Relaxed crystal structures

ThPtGe (P63mc), relaxed in PBE:
{"group": "P6_3mc", "cell": {"a": 4.402, "c": 7.857}, "sites": [["Th", "2a", 0, 0, 0], ["Pt", "2b", "1/3", "2/3", 0.2757], ["Ge", "2b", "1/3", "2/3", 0.7321]]}

Th3PN3 (P63mc), relaxed in PBE:
{"group": "P6_3mc", "cell": {"a": 3.976, "c": 19.804}, "sites": [["Th", "2a", 0, 0, 0], ["N", "2b", "1/3", "2/3", 0.033], ["N", "2a", 0, 0, 0.1292], ["Th", "2b", "1/3", "2/3", 0.1506], ["N", "2b", "1/3", "2/3", 0.7536], ["Th", "2a", 0, 0, 0.3014], ["P", "2b", "1/3", "2/3", 0.3959]]}

BiTh3N3 (P63mc), relaxed in PBE:
{"group": "P6_3mc", "cell": {"a": 4.029, "c": 21.11}, "sites": [["Th", "2a", 0, 0, 0], ["N", "2b", "1/3", "2/3", 0.0285], ["N", "2a", 0, 0, 0.1187], ["Th", "2b", "1/3", "2/3", 0.1386], ["N", "2b", "1/3", "2/3", 0.7332], ["Th", "2a", 0, 0, 0.276], ["Bi", "2b", "1/3", "2/3", 0.3845]]}

ThPdPb (P63mc), relaxed in r2SCAN:
{"group": "P6_3mc", "cell": {"a": 4.749, "c": 7.796}, "sites": [["Th", "2a", 0, 0, 0], ["Pd", "2b", "1/3", "2/3", 0.344], ["Pb", "2b", "1/3", "2/3", 0.7325]]}

ThPdPb (F-43m), relaxed in r2SCAN:
{"group": "F-43m", "cell": {"a": 6.84}, "sites": [["Th", "4a", 0, 0, 0], ["Pb", "4b", 0.5, 0.5, 0.5], ["Pd", "4c", 0.25, 0.25, 0.25]]}

ThAuIn (P63mc), relaxed in PBE:
{"group": "P6_3mc", "cell": {"a": 4.82, "c": 7.625}, "sites": [["Th", "2a", 0, 0, 0], ["Au", "2b", "1/3", "2/3", 0.3243], ["In", "2b", "1/3", "2/3", 0.7309]]}

Th3Pd3Sn2Ge (P63mc), relaxed in r2SCAN:
{"group": "P6_3mc", "cell": {"a": 4.601, "c": 23.144}, "sites": [["Th", "2a", 0, 0, 0], ["Th", "2a", 0, 0, 0.1586], ["Th", "2a", 0, 0, 0.3294], ["Pd", "2b", "1/3", "2/3", 0.0986], ["Ge", "2b", "1/3", "2/3", 0.5712], ["Pd", "2b", "1/3", "2/3", 0.7697], ["Sn", "2b", "1/3", "2/3", 0.2377], ["Pd", "2b", "1/3", "2/3", 0.4398], ["Sn", "2b", "1/3", "2/3", 0.9079]]}

ThAgIn (P63mc), relaxed in PBE:
{"group": "P6_3mc", "cell": {"a": 4.845, "c": 15.888}, "sites": [["Th", "2b", "1/3", "2/3", 0.63], ["Th", "2b", "1/3", "2/3", 0.8712], ["Ag", "2b", "1/3", "2/3", 0.0581], ["Ag", "2a", 0, 0, 0.2829], ["In", "2b", "1/3", "2/3", 0.2451], ["In", "2a", 0, 0, 0.4938]]}

Th2AgAuIn2 (P63mc), relaxed in r2SCAN:
{"group": "P6_3mc", "cell": {"a": 4.813, "c": 15.909}, "sites": [["Th", "2b", "1/3", "2/3", 0.63], ["Th", "2b", "1/3", "2/3", 0.8739], ["Au", "2b", "1/3", "2/3", 0.0595], ["Ag", "2a", 0, 0, 0.2865], ["In", "2b", "1/3", "2/3", 0.2474], ["In", "2a", 0, 0, 0.4949]]}
